Relaxed crystal structures

Cs2RbAsF6 (Fm-3m), relaxed in HSE06:
{"group": "Fm-3m", "cell": {"a": 9.511}, "sites": [["Cs", "8c", 0.25, 0.25, 0.25], ["Rb", "4a", 0, 0, 0], ["As", "4b", 0.5, 0.5, 0.5], ["F", "24e", 0.2839, 0, 0]]}

Cs2LiAlF6 (Fm-3m), relaxed in HSE06:
{"group": "Fm-3m", "cell": {"a": 8.54}, "sites": [["Cs", "8c", 0.25, 0.25, 0.25], ["Li", "4a", 0, 0, 0], ["Al", "4b", 0.5, 0.5, 0.5], ["F", "24e", 0.2841, 0, 0]]}

Cs2CaMgF6 (Fm-3m), relaxed in HSE06:
{"group": "Fm-3m", "cell": {"a": 8.724}, "sites": [["Cs", "8c", 0.25, 0.25, 0.25], ["Mg", "4a", 0, 0, 0], ["Ca", "4b", 0.5, 0.5, 0.5], ["F", "24e", 0.2356, 0, 0]]}

Cs2NaAlF6 (Fm-3m), relaxed in HSE06:
{"group": "Fm-3m", "cell": {"a": 8.661}, "sites": [["Cs", "8c", 0.25, 0.25, 0.25], ["Na", "4a", 0, 0, 0], ["Al", "4b", 0.5, 0.5, 0.5], ["F", "24e", 0.2879, 0, 0]]}
